Relaxed point defects in Nd3S2Br5 (Pnma)

Each is one defect in a periodic cell, named by the atoms that it adds and removes. Nearby atoms may have rearranged, and its site needn't be the most stable one. Unless it was free, the lattice is the bulk crystal's, which may come from another functional.

Mo in place of one Nd atom (Br40MoNd23S16, charge +2, atomic moments summing to 0.9 μB), relaxed in HSE06:
80
Lattice="-7.2172 0 6.8323 -7.2172 0 -6.8323 0 -22.4695 0" pbc="T T T"
Nd -7.084 -16.674 -6.571
Br -7.042 -8.576 -5.761
Br -6.923 -2.542 -5.753
S -8.565 -15.091 -4.826
S -8.605 -18.391 -4.732
Br -7.559 -21.323 -4.462
Br -8.577 -11.694 -4.546
Br -8.361 -5.537 -4.289
Mo -6.696 -19.152 -3.809
Nd -6.424 -13.509 -3.828
Nd -8.056 -8.942 -3.005
Nd -3.868 -5.691 -3.005
Nd -11.087 -5.6 -2.972
Nd -7.857 -2.557 -2.97
Br -4.081 -19.804 -2.628
Br -6.168 -16.846 -2.613
Br -11.014 -19.654 -2.356
Br -3.873 -14.076 -2.389
Br -11.105 -13.915 -2.394
Br -5.953 -10.872 -2.279
S -5.967 -7.389 -2.046
S -5.889 -4.09 -1.951
Br -5.849 -0.682 -2.006
Br -9.431 -0.418 -1.473
Br -7.27 -19.707 -1.329
S -9.569 -7.345 -1.322
S -2.344 -7.328 -1.279
S -9.508 -3.961 -1.251
S -2.3 -3.926 -1.335
Br -2.369 -10.827 -1.177
Br -7.449 -13.979 -1.061
Br -9.612 -10.825 -1.125
Br -2.294 -0.368 -1.024
Br -2.581 -17.015 -0.934
Br -9.689 -16.794 -0.898
Nd -11.546 -2.288 -0.397
Nd -4.424 -8.9 -0.348
Nd -11.67 -8.849 -0.329
Nd -7.475 -5.725 -0.296
Nd -4.39 -2.46 -0.27
Nd -2.937 -20.042 0.079
Nd -9.788 -20.464 0.188
Nd -6.986 -16.79 0.433
Nd -10.021 -13.57 0.354
Nd -2.864 -13.397 0.369
Br -11.82 -22.102 1.039
Br -7.015 -8.599 1.028
Br -12.001 -5.704 0.955
Br -4.744 -5.609 0.992
Br -12.196 -11.802 1.115
Br -6.977 -2.77 1.139
Br -4.974 -11.613 1.18
Br -4.687 -21.914 1.34
S -4.886 -18.473 1.35
S -12.11 -15.291 1.328
S -4.937 -15.054 1.32
S -12.465 -18.69 1.448
S -8.526 -18.644 1.931
Br -8.332 -22.068 2.137
S -8.502 -15.157 2.109
Br -8.614 -11.721 2.235
Br -10.676 -8.634 2.449
Br -3.4 -8.521 2.415
Br -10.548 -2.76 2.38
Br -3.311 -2.616 2.483
Br -8.376 -5.773 2.568
Nd -10.475 -16.861 3.007
Nd -6.445 -13.43 3.023
Nd -6.35 -20.142 3.053
Nd -3.48 -16.642 3.081
Nd -8.052 -8.821 3.786
Nd -8.007 -2.322 3.852
Br -6.161 -16.846 4.285
Br -6.003 -10.783 4.582
Br -5.936 -0.373 4.593
S -5.961 -7.298 4.787
S -5.932 -3.883 4.818
Br -7.462 -19.694 5.8
Br -7.521 -13.966 5.773
Nd -7.471 -5.609 6.485

Mo in place of one Nd atom (Br40MoNd23S16, charge +1, atomic moments summing to 1.8 μB), relaxed in HSE06:
80
Lattice="-7.2172 0 6.8323 -7.2172 0 -6.8323 0 -22.4695 0" pbc="T T T"
Nd -7.002 -16.719 -6.532
Br -7.036 -8.572 -5.778
Br -6.934 -2.633 -5.735
S -8.561 -18.387 -4.776
S -8.526 -15.085 -4.819
Br -8.56 -11.664 -4.567
Br -7.783 -21.396 -4.53
Br -8.373 -5.596 -4.292
Mo -6.684 -19.282 -3.755
Nd -6.41 -13.486 -3.836
Nd -8.056 -8.916 -3.02
Nd -3.862 -5.677 -3.003
Nd -11.085 -5.595 -2.972
Nd -7.876 -2.474 -2.95
Br -6.128 -16.897 -2.61
Br -4.101 -19.855 -2.547
Br -3.872 -14.061 -2.374
Br -11.066 -13.883 -2.43
Br -11.046 -19.647 -2.344
Br -5.951 -10.834 -2.276
S -5.957 -7.372 -2.044
S -5.898 -4.054 -1.97
Br -5.863 -0.636 -2.001
Br -9.481 -0.398 -1.406
Br -7.387 -19.698 -1.267
S -9.57 -7.335 -1.319
S -2.343 -7.33 -1.285
S -9.503 -3.945 -1.261
S -2.303 -3.931 -1.326
Br -2.36 -10.82 -1.186
Br -7.434 -13.98 -1.081
Br -9.576 -10.8 -1.138
Br -2.515 -17.023 -0.969
Br -2.272 -0.406 -1.04
Br -9.721 -16.753 -0.891
Nd -4.421 -8.915 -0.353
Nd -11.552 -2.287 -0.378
Nd -11.665 -8.871 -0.339
Nd -7.472 -5.703 -0.313
Nd -4.39 -2.43 -0.284
Nd -2.84 -20.043 0.17
Nd -9.989 -20.373 0.305
Nd -10.01 -13.58 0.342
Nd -6.99 -16.833 0.399
Nd -2.85 -13.439 0.371
Br -7.008 -8.597 1.027
Br -11.992 -5.716 0.952
Br -4.749 -5.61 0.988
Br -11.875 -22.221 1.125
Br -12.155 -11.741 1.112
Br -6.969 -2.765 1.141
Br -4.964 -11.643 1.177
Br -4.672 -21.944 1.323
S -4.881 -18.495 1.343
S -12.105 -15.192 1.336
S -4.922 -15.095 1.302
S -12.364 -18.679 1.439
S -8.526 -18.64 1.958
Br -8.375 -22.069 2.139
S -8.503 -15.18 2.082
Br -8.576 -11.733 2.24
Br -10.662 -8.624 2.442
Br -3.412 -8.532 2.412
Br -10.54 -2.811 2.394
Br -3.299 -2.641 2.468
Br -8.371 -5.778 2.556
Nd -6.358 -20.163 3.017
Nd -10.539 -16.896 2.972
Nd -6.44 -13.511 3.029
Nd -3.431 -16.683 3.054
Nd -8.046 -8.839 3.787
Nd -8.011 -2.313 3.858
Br -6.119 -16.773 4.284
Br -5.985 -10.773 4.574
Br -5.928 -0.396 4.591
S -5.956 -7.299 4.784
S -5.933 -3.886 4.818
Br -7.431 -19.708 5.741
Br -7.506 -13.943 5.78
Nd -7.468 -5.613 6.486

Mo in place of one Nd atom (Br40MoNd23S16, atomic moments summing to 2.7 μB), relaxed in HSE06:
80
Lattice="-7.2172 0 6.8323 -7.2172 0 -6.8323 0 -22.4695 0" pbc="T T T"
Nd -6.974 -16.77 -6.518
Br -7.035 -8.58 -5.793
Br -6.942 -2.683 -5.731
S -8.512 -18.364 -4.779
S -8.503 -15.073 -4.811
Br -7.875 -21.451 -4.557
Br -8.549 -11.646 -4.574
Br -8.389 -5.653 -4.304
Nd -6.407 -13.488 -3.839
Mo -6.592 -19.316 -3.645
Nd -8.063 -8.901 -3.032
Nd -3.874 -5.658 -3
Nd -11.091 -5.583 -2.975
Nd -7.897 -2.372 -2.959
Br -6.092 -16.918 -2.552
Br -4.112 -19.862 -2.497
Br -11.062 -19.655 -2.362
Br -3.873 -14.029 -2.367
Br -11.045 -13.862 -2.446
Br -5.949 -10.801 -2.275
S -5.963 -7.353 -2.044
S -5.92 -4.011 -1.994
Br -5.866 -0.587 -2.001
Br -9.509 -0.399 -1.383
S -9.575 -7.319 -1.322
S -2.35 -7.326 -1.294
S -9.503 -3.921 -1.289
S -2.314 -3.93 -1.328
Br -7.532 -19.704 -1.16
Br -2.358 -10.804 -1.187
Br -7.425 -13.964 -1.087
Br -9.56 -10.776 -1.143
Br -2.261 -0.433 -1.061
Br -2.483 -17.011 -0.985
Br -9.722 -16.724 -0.895
Nd -4.429 -8.918 -0.355
Nd -11.561 -2.267 -0.38
Nd -11.665 -8.878 -0.348
Nd -7.479 -5.669 -0.332
Nd -4.396 -2.394 -0.303
Nd -2.733 -20.051 0.297
Nd -10.009 -13.609 0.335
Nd -10.08 -20.267 0.363
Nd -6.993 -16.884 0.407
Nd -2.839 -13.475 0.371
Br -7.014 -8.595 1.027
Br -11.996 -5.731 0.952
Br -4.764 -5.621 0.98
Br -11.909 -22.237 1.13
Br -12.131 -11.723 1.109
Br -6.969 -2.761 1.134
Br -4.953 -11.662 1.172
Br -4.669 -21.98 1.301
S -4.869 -18.522 1.331
S -12.106 -15.165 1.347
S -4.904 -15.127 1.286
S -12.287 -18.632 1.361
S -8.517 -18.631 2.019
S -8.506 -15.195 2.068
Br -8.414 -22.072 2.16
Br -8.553 -11.748 2.242
Br -10.659 -8.623 2.438
Br -3.43 -8.545 2.413
Br -10.548 -2.822 2.39
Br -3.299 -2.671 2.444
Br -8.385 -5.774 2.542
Nd -6.357 -20.181 2.993
Nd -10.571 -16.942 2.958
Nd -3.386 -16.736 3.026
Nd -6.433 -13.576 3.025
Nd -8.047 -8.853 3.788
Nd -8.024 -2.296 3.854
Br -6.089 -16.737 4.276
Br -5.974 -10.76 4.574
Br -5.92 -0.416 4.578
S -5.962 -7.294 4.779
S -5.944 -3.884 4.814
Br -7.424 -19.728 5.695
Br -7.5 -13.924 5.773
Nd -7.474 -5.61 6.482

Mo in place of one Nd atom (Br40MoNd23S16, charge -1, atomic moments summing to 1.8 μB), relaxed in HSE06:
80
Lattice="-7.2172 0 6.8323 -7.2172 0 -6.8323 0 -22.4695 0" pbc="T T T"
Nd -6.974 -16.972 -6.359
Br -7.029 -8.592 -5.771
Br -6.949 -2.7 -5.783
S -8.649 -18.44 -4.791
S -8.509 -15.108 -4.75
Br -7.912 -21.492 -4.604
Br -8.511 -11.665 -4.539
Br -8.404 -5.667 -4.333
Mo -6.582 -19.216 -3.776
Nd -6.4 -13.575 -3.814
Nd -8.058 -8.927 -3.005
Nd -3.885 -5.655 -3.003
Nd -11.094 -5.595 -2.988
Nd -7.905 -2.304 -3.027
Br -6.094 -16.857 -2.595
Br -4.098 -19.808 -2.525
Br -11.085 -19.686 -2.388
Br -11.041 -13.839 -2.413
Br -3.861 -13.979 -2.329
Br -5.94 -10.786 -2.215
Br -5.861 -0.547 -2.062
S -5.976 -7.345 -2.037
S -5.933 -3.986 -2.038
Br -9.499 -0.406 -1.429
S -9.577 -7.313 -1.318
S -2.356 -7.326 -1.297
S -9.501 -3.902 -1.347
S -2.328 -3.937 -1.345
Br -7.543 -19.646 -1.227
Br -9.552 -10.76 -1.113
Br -2.355 -10.777 -1.139
Br -2.264 -0.454 -1.148
Br -2.456 -16.986 -1.001
Br -7.432 -13.947 -1.05
Br -9.722 -16.727 -0.9
Nd -7.491 -5.634 -0.361
Nd -4.404 -2.349 -0.363
Nd -11.561 -2.247 -0.419
Nd -11.669 -8.884 -0.338
Nd -4.446 -8.908 -0.326
Nd -10.027 -20.234 0.328
Nd -2.758 -20.054 0.254
Nd -6.992 -16.91 0.365
Nd -10.025 -13.653 0.375
Nd -2.822 -13.528 0.41
Br -12.007 -5.742 0.95
Br -4.785 -5.686 0.971
Br -11.899 -22.235 1.054
Br -7.029 -8.61 1.062
Br -6.963 -2.779 1.087
Br -4.69 -22.019 1.244
Br -12.109 -11.728 1.168
Br -4.926 -11.685 1.222
S -12.162 -18.655 1.279
S -4.903 -18.544 1.298
S -4.904 -15.153 1.294
S -12.093 -15.192 1.37
S -8.479 -18.64 2.015
Br -8.41 -22.101 2.134
S -8.499 -15.232 2.073
Br -8.528 -11.772 2.292
Br -10.647 -8.614 2.445
Br -3.427 -8.568 2.44
Br -10.575 -2.818 2.365
Br -3.313 -2.697 2.386
Br -8.398 -5.731 2.523
Nd -6.36 -20.192 2.968
Nd -10.565 -17.003 2.962
Nd -3.407 -16.794 3.022
Nd -6.434 -13.658 3.072
Nd -8.051 -8.902 3.825
Nd -8.035 -2.324 3.809
Br -6.072 -16.725 4.339
Br -5.919 -0.458 4.526
Br -5.96 -10.757 4.635
S -5.972 -7.305 4.78
S -5.946 -3.901 4.789
Br -7.421 -19.768 5.685
Br -7.5 -13.9 5.811
Nd -7.482 -5.609 6.466

Mo in place of one Nd atom (Br40MoNd23S16, charge -2, atomic moments summing to 2.7 μB), relaxed in HSE06:
80
Lattice="-7.2172 0 6.8323 -7.2172 0 -6.8323 0 -22.4695 0" pbc="T T T"
Nd -6.879 -16.883 -6.297
Br -7.002 -2.757 -5.862
Br -7.064 -8.599 -5.724
Mo -6.713 -20.184 -5.281
S -8.446 -18.552 -4.776
Br -8.481 -22.059 -4.736
S -8.451 -15.138 -4.635
Br -8.465 -11.702 -4.39
Br -8.464 -5.637 -4.372
Nd -6.347 -13.666 -3.62
Nd -8.047 -2.301 -3.112
Nd -8.078 -8.976 -2.95
Nd -3.945 -5.669 -3.02
Nd -11.15 -5.634 -3.026
Br -11.069 -19.753 -2.393
Br -6.027 -16.614 -2.423
Br -3.83 -19.671 -2.33
Br -10.969 -13.768 -2.266
Br -3.744 -13.808 -2.254
Br -5.959 -0.52 -2.288
Br -5.913 -10.754 -2.117
S -6.001 -3.967 -2.117
S -6.022 -7.342 -2.021
S -9.614 -3.9 -1.398
S -2.413 -3.946 -1.396
Br -2.307 -0.506 -1.358
S -9.614 -7.3 -1.318
S -2.397 -7.328 -1.309
Br -9.552 -0.446 -1.336
Br -7.449 -19.666 -0.956
Br -9.523 -10.704 -0.974
Br -2.328 -10.731 -0.977
Br -9.646 -16.764 -0.885
Br -2.347 -16.747 -0.858
Br -7.404 -13.83 -0.851
Nd -4.474 -2.255 -0.51
Nd -11.67 -2.25 -0.494
Nd -7.548 -5.591 -0.411
Nd -11.696 -8.874 -0.282
Nd -4.489 -8.888 -0.263
Nd -2.673 -20.073 0.313
Nd -9.929 -20.071 0.374
Nd -6.945 -16.919 0.423
Nd -9.992 -13.623 0.517
Nd -2.77 -13.596 0.51
Br -12.059 -5.763 0.932
Br -4.848 -5.763 0.937
Br -12.071 -22.057 1.021
Br -4.845 -22.044 1.013
Br -7.004 -2.753 0.966
Br -7.077 -8.589 1.137
S -12.053 -18.56 1.276
S -4.846 -18.564 1.334
Br -12.078 -11.703 1.305
Br -4.88 -11.716 1.31
S -4.821 -15.204 1.412
S -12.029 -15.169 1.487
Br -8.494 -22.109 2.112
S -8.437 -18.573 2.172
S -8.459 -15.235 2.18
Br -10.691 -2.73 2.279
Br -3.424 -2.737 2.278
Br -8.463 -11.757 2.45
Br -10.631 -8.564 2.473
Br -3.443 -8.575 2.486
Br -8.466 -5.562 2.465
Nd -6.355 -20.234 2.867
Nd -3.249 -16.973 3.017
Nd -10.566 -17.005 3.133
Nd -6.352 -13.735 3.188
Nd -8.11 -2.392 3.695
Nd -8.067 -8.999 3.904
Br -5.931 -16.642 4.444
Br -5.95 -0.517 4.425
Br -5.91 -10.75 4.729
S -6 -3.935 4.731
S -6.021 -7.322 4.793
Br -7.404 -19.749 5.559
Br -7.396 -13.827 5.951
Nd -7.549 -5.61 6.431

Mo in place of one Nd atom (Br40MoNd23S16, charge -3), relaxed in HSE06:
80
Lattice="-7.2172 0 6.8323 -7.2172 0 -6.8323 0 -22.4695 0" pbc="T T T"
Nd -6.932 -17.004 -6.181
Br -7.011 -2.79 -5.862
Br -7.057 -8.608 -5.747
Mo -6.781 -20.043 -5.494
Br -8.453 -22.023 -4.74
S -8.454 -18.594 -4.567
S -8.472 -15.13 -4.6
Br -8.45 -11.685 -4.394
Br -8.473 -5.699 -4.384
Nd -6.349 -13.692 -3.628
Nd -8.042 -2.196 -3.136
Nd -8.083 -8.952 -2.969
Nd -11.153 -5.615 -3.029
Nd -3.956 -5.649 -3.024
Br -6.017 -16.623 -2.39
Br -11.094 -19.762 -2.35
Br -3.826 -19.696 -2.329
Br -10.985 -13.685 -2.266
Br -5.921 -0.471 -2.29
Br -3.75 -13.819 -2.229
Br -5.903 -10.715 -2.138
S -6.011 -3.925 -2.141
S -6.028 -7.316 -2.024
S -9.603 -3.864 -1.431
S -2.418 -3.95 -1.401
S -9.617 -7.271 -1.325
S -2.403 -7.322 -1.326
Br -2.255 -0.532 -1.338
Br -9.545 -0.44 -1.321
Br -9.504 -10.66 -0.989
Br -2.337 -10.712 -0.986
Br -7.497 -19.671 -0.922
Br -9.619 -16.665 -0.885
Br -7.395 -13.778 -0.854
Br -2.328 -16.841 -0.843
Nd -11.682 -2.228 -0.496
Nd -4.459 -2.223 -0.518
Nd -7.553 -5.549 -0.438
Nd -11.691 -8.875 -0.299
Nd -4.497 -8.883 -0.267
Nd -2.564 -19.973 0.33
Nd -10.001 -20.119 0.418
Nd -6.951 -16.956 0.459
Nd -10.001 -13.691 0.503
Nd -2.777 -13.615 0.532
Br -12.065 -5.767 0.928
Br -4.861 -5.77 0.935
Br -12.163 -22.077 0.971
Br -4.788 -22.039 0.992
Br -6.99 -2.748 0.957
Br -7.082 -8.589 1.137
S -12.019 -18.564 1.27
S -4.852 -18.578 1.347
Br -12.054 -11.708 1.286
Br -4.881 -11.708 1.302
S -4.824 -15.218 1.4
S -12.043 -15.188 1.496
Br -8.5 -22.158 2.141
S -8.443 -18.622 2.209
S -8.466 -15.264 2.19
Br -3.405 -2.759 2.258
Br -10.702 -2.725 2.275
Br -8.458 -11.773 2.45
Br -8.478 -5.546 2.442
Br -10.632 -8.556 2.46
Br -3.46 -8.583 2.487
Nd -6.334 -20.261 2.864
Nd -3.229 -17.025 3.024
Nd -10.58 -17.055 3.114
Nd -6.355 -13.789 3.194
Nd -8.115 -2.388 3.686
Nd -8.072 -9.014 3.897
Br -5.908 -0.56 4.359
Br -5.921 -16.615 4.485
Br -5.909 -10.732 4.727
S -6.008 -3.934 4.732
S -6.027 -7.314 4.778
Br -7.308 -19.859 5.611
Br -7.446 -13.771 5.931
Nd -7.553 -5.615 6.421

Ru in place of one Nd atom (Br40Nd23RuS16, charge -1), loosely relaxed in r2SCAN+rVV10:
80
Lattice="-7.2172 0 6.8323 -7.2172 0 -6.8323 0 -22.4695 0" pbc="T T T"
Br -7.068 -2.662 -5.855
Br -7.071 -8.572 -5.845
Ru -6.592 -16.852 -4.929
Br -8.542 -21.992 -4.612
S -8.373 -18.465 -4.61
S -8.37 -15.238 -4.609
Br -8.534 -11.712 -4.587
Br -8.439 -5.612 -4.379
Nd -6.374 -20.144 -3.801
Nd -6.367 -13.569 -3.783
Nd -8.092 -8.955 -3.07
Nd -11.168 -5.619 -3.077
Nd -3.952 -5.62 -3.074
Nd -8.095 -2.288 -3.083
Br -6.059 -16.833 -2.513
Br -10.966 -19.77 -2.427
Br -3.782 -19.796 -2.377
Br -10.947 -13.918 -2.424
Br -3.77 -13.904 -2.366
Br -5.909 -10.799 -2.316
Br -5.915 -0.438 -2.338
S -6.013 -7.336 -2.127
S -6.013 -3.901 -2.133
S -9.621 -7.321 -1.371
S -2.404 -7.325 -1.379
S -9.623 -3.912 -1.375
S -2.406 -3.913 -1.382
Br -9.519 -10.798 -1.161
Br -2.281 -10.779 -1.171
Br -2.277 -0.453 -1.199
Br -9.521 -0.431 -1.187
Br -7.402 -19.788 -0.981
Br -7.403 -13.905 -0.966
Br -9.637 -16.854 -0.848
Br -2.336 -16.86 -0.84
Nd -4.46 -8.962 -0.407
Nd -11.69 -8.942 -0.419
Nd -7.538 -5.616 -0.434
Nd -11.688 -2.285 -0.431
Nd -4.456 -2.267 -0.423
Nd -2.641 -19.985 0.331
Nd -2.643 -13.697 0.347
Nd -10.05 -20.023 0.378
Nd -10.052 -13.67 0.389
Nd -6.937 -16.85 0.535
Br -12.049 -5.624 0.869
Br -4.825 -5.624 0.871
Br -4.839 -21.977 1.045
Br -7.062 -8.567 0.98
Br -7.057 -2.666 0.966
Br -12.142 -22.001 1.069
Br -12.141 -11.699 1.092
Br -4.844 -11.724 1.072
S -4.814 -18.559 1.298
S -4.807 -15.144 1.29
S -12.105 -18.485 1.392
S -12.104 -15.219 1.396
S -8.471 -18.566 2.145
S -8.477 -15.14 2.145
Br -8.531 -22.017 2.202
Br -8.52 -11.698 2.229
Br -10.698 -2.673 2.346
Br -3.464 -2.683 2.347
Br -10.69 -8.562 2.357
Br -3.46 -8.555 2.361
Br -8.449 -5.608 2.441
Nd -6.353 -20.154 3.027
Nd -3.384 -16.847 3.088
Nd -6.347 -13.582 3.051
Nd -10.493 -16.853 3.16
Nd -8.093 -8.963 3.745
Nd -8.097 -2.289 3.73
Br -6.085 -16.816 4.199
Br -5.852 -10.766 4.447
Br -5.859 -0.476 4.426
S -6.021 -7.326 4.701
S -6.02 -3.911 4.7
Br -7.325 -19.86 5.756
Br -7.324 -13.831 5.784
Nd -7.552 -5.618 6.399

Ru in place of one Nd atom (Br40Nd23RuS16, charge +1, atomic moments summing to 1.7 μB), loosely relaxed in r2SCAN+rVV10:
80
Lattice="-7.2172 0 6.8323 -7.2172 0 -6.8323 0 -22.4695 0" pbc="T T T"
Nd -7.05 -16.713 -6.551
Br -7.06 -8.589 -5.79
Br -6.98 -2.588 -5.757
S -8.552 -18.417 -4.756
S -8.546 -15.077 -4.796
Br -7.629 -21.307 -4.527
Br -8.589 -11.645 -4.534
Br -8.344 -5.598 -4.269
Ru -6.628 -19.185 -3.762
Nd -6.412 -13.494 -3.827
Nd -8.054 -8.946 -3.014
Nd -3.856 -5.687 -3
Nd -11.078 -5.609 -2.968
Nd -7.865 -2.459 -2.951
Br -4.153 -19.833 -2.619
Br -6.158 -16.859 -2.631
Br -11.034 -19.633 -2.375
Br -3.851 -14.05 -2.391
Br -11.039 -13.856 -2.448
Br -5.905 -10.858 -2.284
S -5.953 -7.386 -2.061
S -5.883 -4.047 -1.976
Br -5.851 -0.57 -2.004
Br -9.477 -0.369 -1.46
Br -7.439 -19.651 -1.292
S -9.565 -7.355 -1.284
S -2.338 -7.347 -1.257
S -2.304 -3.93 -1.29
Br -2.334 -10.832 -1.172
S -9.493 -3.947 -1.231
Br -7.411 -13.967 -1.054
Br -9.53 -10.828 -1.107
Br -2.236 -0.373 -1.063
Br -2.554 -17.027 -0.957
Br -9.769 -16.748 -0.851
Nd -11.558 -2.279 -0.372
Nd -11.666 -8.912 -0.33
Nd -4.428 -8.936 -0.335
Nd -7.462 -5.715 -0.297
Nd -4.387 -2.399 -0.27
Nd -2.811 -20.055 0.157
Nd -9.952 -20.36 0.276
Nd -10.013 -13.578 0.342
Nd -6.991 -16.851 0.385
Nd -2.864 -13.425 0.372
Br -7.048 -8.62 1.01
Br -11.978 -5.704 0.953
Br -4.726 -5.639 0.983
Br -11.884 -22.181 1.131
Br -12.193 -11.729 1.086
Br -6.981 -2.792 1.129
Br -5.008 -11.631 1.16
Br -4.633 -22.004 1.332
S -4.872 -18.517 1.311
S -12.121 -15.206 1.306
S -4.921 -15.105 1.277
S -12.424 -18.664 1.377
S -8.525 -18.654 1.987
Br -8.386 -22.121 2.113
S -8.515 -15.19 2.1
Br -8.613 -11.722 2.291
Br -3.435 -8.557 2.447
Br -10.578 -2.791 2.422
Br -10.684 -8.644 2.464
Br -3.323 -2.651 2.51
Br -8.349 -5.777 2.578
Nd -6.352 -20.199 2.999
Nd -10.559 -16.922 2.974
Nd -6.445 -13.528 3.045
Nd -3.423 -16.697 3.065
Nd -8.047 -8.873 3.787
Nd -8.019 -2.312 3.853
Br -6.146 -16.741 4.261
Br -5.95 -10.802 4.571
Br -5.906 -0.393 4.575
S -5.952 -7.321 4.773
S -5.936 -3.9 4.807
Br -7.403 -19.702 5.726
Br -7.499 -13.911 5.805
Nd -7.468 -5.626 6.501

Ru in place of one Nd atom (Br40Nd23RuS16, charge +3), relaxed in r2SCAN+rVV10:
80
Lattice="-7.2172 0 6.8323 -7.2172 0 -6.8323 0 -22.4695 0" pbc="T T T"
Ru -7.284 -16.366 -6.39
Br -7.055 -2.521 -5.916
Br -7.049 -8.688 -5.824
S -8.273 -18.212 -5.034
S -8.431 -15.219 -4.685
Br -8.578 -21.694 -4.486
Br -8.523 -11.786 -4.421
Br -8.381 -5.632 -4.415
Nd -6.443 -19.867 -3.73
Nd -6.402 -13.611 -3.559
Nd -11.116 -5.688 -3.126
Nd -3.926 -5.66 -3.083
Nd -8.031 -2.37 -3.149
Nd -8.04 -8.956 -3.045
Br -3.726 -19.686 -2.583
Br -5.953 -16.846 -2.46
Br -3.703 -14.006 -2.392
Br -10.858 -13.942 -2.433
Br -5.92 -0.369 -2.437
Br -10.947 -19.659 -2.348
Br -5.884 -10.876 -2.255
S -5.977 -3.928 -2.159
S -5.988 -7.366 -2.12
S -9.582 -7.354 -1.361
S -2.381 -7.387 -1.384
S -9.57 -3.954 -1.433
S -2.391 -3.933 -1.388
Br -9.526 -0.45 -1.163
Br -2.262 -0.387 -1.205
Br -9.518 -10.866 -1.023
Br -2.348 -10.873 -1.032
Br -7.175 -19.794 -0.941
Br -9.566 -16.795 -0.844
Br -7.204 -13.919 -0.819
Br -2.31 -16.792 -0.673
Nd -11.655 -2.465 -0.461
Nd -4.444 -2.27 -0.496
Nd -11.665 -8.878 -0.394
Nd -7.509 -5.635 -0.42
Nd -4.475 -8.878 -0.32
Nd -2.703 -20.158 0.247
Nd -9.736 -20.319 0.271
Nd -9.839 -13.568 0.307
Nd -6.867 -16.897 0.475
Nd -2.87 -13.451 0.494
Br -4.771 -5.773 0.839
Br -12.027 -5.631 0.847
S -12.585 -17.611 0.923
Br -7.011 -2.71 0.94
Br -4.861 -22.021 1.049
Br -7.112 -8.624 1.01
Br -12.263 -21.387 1.055
S -12.257 -15.599 1.205
Br -12.157 -12.136 1.23
Br -5.002 -11.685 1.29
S -4.781 -18.576 1.395
S -4.858 -15.173 1.442
S -8.465 -18.602 2.087
S -8.469 -15.189 2.141
Br -8.503 -22.095 2.23
Br -3.424 -2.697 2.284
Br -10.704 -2.567 2.327
Br -8.56 -11.794 2.389
Br -10.698 -8.687 2.379
Br -3.443 -8.656 2.447
Br -8.452 -5.592 2.441
Nd -6.314 -20.313 3.021
Nd -3.388 -16.865 3.158
Nd -6.369 -13.593 3.205
Nd -10.287 -16.848 3.331
Nd -8.056 -2.411 3.708
Nd -8.077 -9.004 3.783
Br -6.156 -16.658 4.541
Br -5.868 -0.488 4.527
Br -5.982 -10.948 4.747
S -6.001 -7.393 4.676
S -5.987 -3.998 4.657
Br -7.439 -19.811 5.624
Br -7.402 -13.986 6.081
Nd -7.545 -5.669 6.372

Ru in place of one Nd atom (Br40Nd23RuS16, charge -3), loosely relaxed in r2SCAN+rVV10:
80
Lattice="-7.2172 0 6.8323 -7.2172 0 -6.8323 0 -22.4695 0" pbc="T T T"
Br -7.061 -8.572 -5.819
Br -7.063 -2.66 -5.817
Ru -6.543 -16.841 -4.996
S -8.383 -18.392 -4.771
S -8.383 -15.292 -4.764
Br -8.477 -21.925 -4.567
Br -8.489 -11.756 -4.574
Br -8.434 -5.618 -4.363
Nd -6.382 -19.886 -3.798
Nd -6.378 -13.778 -3.832
Nd -8.077 -9.008 -3.046
Nd -11.151 -5.614 -3.033
Nd -3.943 -5.618 -3.034
Nd -8.076 -2.22 -3.044
Br -10.981 -19.776 -2.475
Br -10.969 -13.915 -2.487
Br -3.778 -19.851 -2.42
Br -3.798 -13.877 -2.415
Br -5.88 -10.799 -2.305
Br -5.879 -0.436 -2.302
Br -5.959 -16.896 -2.075
S -6.009 -7.336 -2.103
S -6.01 -3.899 -2.105
S -2.398 -7.333 -1.351
S -2.398 -3.905 -1.352
S -9.612 -7.333 -1.345
S -9.612 -3.897 -1.343
Br -9.513 -10.801 -1.159
Br -9.522 -0.43 -1.166
Br -2.25 -10.782 -1.141
Br -2.238 -0.459 -1.134
Br -7.458 -19.865 -0.951
Br -2.32 -16.857 -0.956
Br -7.451 -13.866 -0.987
Br -9.601 -16.852 -0.912
Nd -11.682 -8.992 -0.397
Nd -4.461 -9.005 -0.4
Nd -7.532 -5.615 -0.415
Nd -11.684 -2.236 -0.394
Nd -4.458 -2.229 -0.403
Nd -2.62 -19.92 0.298
Nd -2.629 -13.775 0.301
Nd -10.144 -19.936 0.375
Nd -10.133 -13.769 0.36
Nd -6.954 -16.858 0.641
Br -12.045 -5.619 0.911
Br -4.816 -5.617 0.913
Br -7.049 -8.546 1.002
Br -7.047 -2.685 0.998
Br -12.141 -22.004 1.121
Br -4.807 -21.987 1.071
Br -12.131 -11.696 1.118
Br -4.819 -11.719 1.073
S -12.168 -18.434 1.205
S -12.162 -15.259 1.197
S -4.812 -18.572 1.263
S -4.812 -15.136 1.251
Br -8.514 -22.064 2.231
S -8.559 -18.584 2.178
S -8.561 -15.12 2.167
Br -8.509 -11.649 2.236
Br -10.679 -8.55 2.381
Br -3.442 -8.559 2.374
Br -10.683 -2.684 2.382
Br -3.438 -2.674 2.372
Br -8.44 -5.612 2.467
Nd -6.388 -20.1 2.979
Nd -3.348 -16.847 3.024
Nd -6.387 -13.624 2.986
Nd -10.704 -16.848 3.086
Nd -8.08 -8.997 3.767
Nd -8.082 -2.243 3.764
Br -6.111 -16.831 4.059
Br -5.827 -0.474 4.445
Br -5.826 -10.761 4.451
S -6.007 -7.33 4.735
S -6.007 -3.902 4.738
Br -7.314 -19.888 5.701
Br -7.322 -13.805 5.708
Nd -7.544 -5.617 6.42
